Relaxed structures: P63/mmc Ti2AlC(0001) on Pnma SnS(100)

9 cells of Ti2AlC(0001) on 4 of SnS(100), with [2-1-10] along [001]; the film is strained by −0.1% and −3.3% in the plane and +1.0% along its normal. The learned potential PET-MAD placed the film on the substrate, for up to three pairs of terminations. DFT then relaxed up to 6 Å on each side of the interface, with the rest of the substrate held and the rest of the film rigid, and the same atoms of each slab alone.

The interface (18 Al, 18 C, 32 S, 32 Sn and 36 Ti atoms), relaxed in r2SCAN+rVV10:
136
Lattice="0 8.8518 0 -7.9245 -4.4259 0 0 0 48" pbc="T T F"
Sn -4.958 -0.457 7.277
Sn -0.996 -0.458 7.277
Sn -4.958 3.968 7.277
Sn -0.996 3.968 7.277
S -6.939 -2.191 7.64
S -6.939 2.235 7.64
S -2.977 2.235 7.64
S -2.977 6.661 7.64
S -4.96 0.009 9.841
S -0.998 0.009 9.841
S -4.96 4.435 9.841
S -0.998 4.435 9.841
Sn -6.944 -2.687 10.189
Sn -6.944 1.739 10.189
Sn -2.982 1.739 10.189
Sn -2.982 6.165 10.189
Sn -4.953 -1.656 12.887
Sn -4.953 2.77 12.887
Sn -0.991 2.769 12.887
Sn -0.991 7.195 12.887
S -6.934 0.069 13.234
S -2.972 0.069 13.234
S -6.934 4.495 13.234
S -2.972 4.495 13.234
S -4.953 -2.144 15.478
S -4.953 2.282 15.478
S -0.991 2.282 15.478
S -0.991 6.708 15.478
Sn -6.934 -3.869 15.824
Sn -6.934 0.557 15.824
Sn -2.972 0.557 15.824
Sn -2.972 4.983 15.824
Sn -4.953 -0.557 18.469
Sn -4.953 3.869 18.469
Sn -0.991 3.869 18.469
Sn -0.991 8.295 18.469
S -6.934 -2.282 18.816
S -6.934 2.144 18.816
S -2.972 2.144 18.816
S -2.972 6.569 18.816
S -4.953 -0.069 21.059
S -0.991 -0.069 21.059
S -4.953 4.356 21.059
S -0.991 4.356 21.059
Sn -6.934 -2.769 21.406
Sn -6.934 1.656 21.406
Sn -2.972 1.656 21.406
Sn -2.972 6.082 21.406
Sn -0.956 7.664 23.698
Sn -5.068 3.062 23.88
Sn -4.739 -1.55 23.986
Sn -1.183 2.835 23.996
S -2.919 0.317 24.157
S -3.06 4.568 24.215
S -6.96 4.809 24.288
S -6.86 -0.083 24.853
Sn -6.246 2.427 26.713
Sn -3.922 -2.067 26.836
Sn -1.564 2.28 26.895
Sn -6.723 -1.229 27.035
S -1.126 -0.367 27.472
S -4.121 0.862 27.498
S -4.251 4.1 27.514
S -1.223 5.324 27.528
Ti -0.4 6.868 29.244
Ti -3.037 -0.499 29.259
Ti -5.699 0.932 29.334
Ti -0.421 0.972 29.326
Ti -3.134 2.45 29.273
Ti -0.436 3.916 29.298
Ti -3.026 5.382 29.272
Ti -5.695 -1.998 29.387
Ti -5.702 3.924 29.386
C -7.475 0.96 30.449
C -2.182 0.973 30.434
C -2.189 3.91 30.449
C -2.159 6.868 30.427
C -7.456 -1.977 30.492
C -4.809 -0.517 30.476
C -4.839 2.436 30.48
C -7.478 3.92 30.475
C -4.807 5.387 30.501
Ti -3.908 -1.983 31.632
Ti -1.3 -0.513 31.62
Ti -3.929 0.96 31.636
Ti -6.603 2.434 31.638
Ti -1.304 2.444 31.628
Ti -3.923 3.911 31.649
Ti -1.294 5.393 31.619
Ti -6.59 -3.465 31.662
Ti -6.586 -0.506 31.655
Al -5.667 -1.989 33.903
Al -3.025 -0.514 33.903
Al -5.667 0.962 33.903
Al -0.384 0.962 33.903
Al -3.025 2.437 33.903
Al -5.667 3.912 33.903
Al -0.384 3.912 33.903
Al -3.025 5.387 33.903
Al -0.384 6.863 33.903
Ti -6.556 -3.463 36.165
Ti -3.915 -1.988 36.165
Ti -6.556 -0.513 36.165
Ti -1.274 -0.513 36.165
Ti -3.915 0.962 36.165
Ti -6.556 2.438 36.165
Ti -1.274 2.438 36.165
Ti -3.915 3.913 36.165
Ti -1.274 5.388 36.165
C -7.439 -1.989 37.326
C -4.798 -0.514 37.326
C -7.439 0.961 37.326
C -2.156 0.961 37.326
C -4.798 2.437 37.326
C -7.439 3.912 37.326
C -2.156 3.912 37.326
C -4.798 5.387 37.326
C -2.156 6.863 37.326
Ti -5.683 -1.988 38.5
Ti -3.042 -0.513 38.5
Ti -5.683 0.962 38.5
Ti -0.4 0.962 38.5
Ti -3.042 2.438 38.5
Ti -5.683 3.913 38.5
Ti -0.4 3.913 38.5
Ti -3.042 5.388 38.5
Ti -0.4 6.864 38.5
Al -6.576 -3.461 40.751
Al -3.934 -1.985 40.751
Al -6.576 -0.51 40.751
Al -1.293 -0.51 40.751
Al -3.934 0.965 40.751
Al -6.576 2.441 40.751
Al -1.293 2.44 40.751
Al -3.934 3.916 40.751
Al -1.293 5.391 40.751

The strained slab of P63/mmc Ti2AlC(0001) alone (18 Al, 18 C and 36 Ti atoms), relaxed in r2SCAN+rVV10:
72
Lattice="0 8.8518 0 -7.9245 -4.4259 0 0 0 25.6" pbc="T T F"
Ti -5.722 -1.981 7.073
Ti -3.08 -0.506 7.073
Ti -5.722 0.969 7.073
Ti -0.439 0.969 7.073
Ti -3.08 2.445 7.073
Ti -5.722 3.92 7.073
Ti -0.439 3.92 7.073
Ti -3.08 5.395 7.073
Ti -0.439 6.871 7.073
C -7.48 -1.982 8.215
C -4.838 -0.507 8.215
C -7.48 0.968 8.215
C -2.197 0.968 8.215
C -4.838 2.444 8.215
C -7.48 3.919 8.215
C -2.197 3.919 8.215
C -4.838 5.394 8.215
C -2.197 6.87 8.215
Ti -6.595 -3.457 9.396
Ti -3.954 -1.982 9.396
Ti -6.595 -0.507 9.396
Ti -1.312 -0.507 9.396
Ti -3.954 0.969 9.396
Ti -6.595 2.444 9.396
Ti -1.312 2.444 9.396
Ti -3.954 3.919 9.396
Ti -1.312 5.394 9.396
Al -5.687 -1.989 11.678
Al -3.046 -0.514 11.678
Al -5.687 0.962 11.678
Al -0.404 0.962 11.678
Al -3.046 2.437 11.678
Al -5.687 3.912 11.678
Al -0.404 3.912 11.678
Al -3.046 5.388 11.678
Al -0.404 6.863 11.678
Ti -6.577 -3.463 13.94
Ti -3.935 -1.988 13.94
Ti -6.577 -0.513 13.94
Ti -1.294 -0.513 13.94
Ti -3.935 0.962 13.94
Ti -6.577 2.438 13.94
Ti -1.294 2.438 13.94
Ti -3.935 3.913 13.94
Ti -1.294 5.388 13.94
C -7.46 -1.989 15.101
C -4.819 -0.514 15.101
C -7.46 0.962 15.101
C -2.177 0.961 15.101
C -4.819 2.437 15.101
C -7.46 3.912 15.101
C -2.177 3.912 15.101
C -4.819 5.387 15.101
C -2.177 6.863 15.101
Ti -5.704 -1.988 16.275
Ti -3.062 -0.513 16.275
Ti -5.704 0.962 16.275
Ti -0.421 0.962 16.275
Ti -3.062 2.438 16.275
Ti -5.704 3.913 16.275
Ti -0.421 3.913 16.275
Ti -3.062 5.388 16.275
Ti -0.421 6.864 16.275
Al -6.596 -3.461 18.526
Al -3.955 -1.985 18.526
Al -6.596 -0.51 18.526
Al -1.313 -0.51 18.526
Al -3.955 0.965 18.526
Al -6.596 2.441 18.526
Al -1.313 2.441 18.526
Al -3.955 3.916 18.526
Al -1.313 5.391 18.526
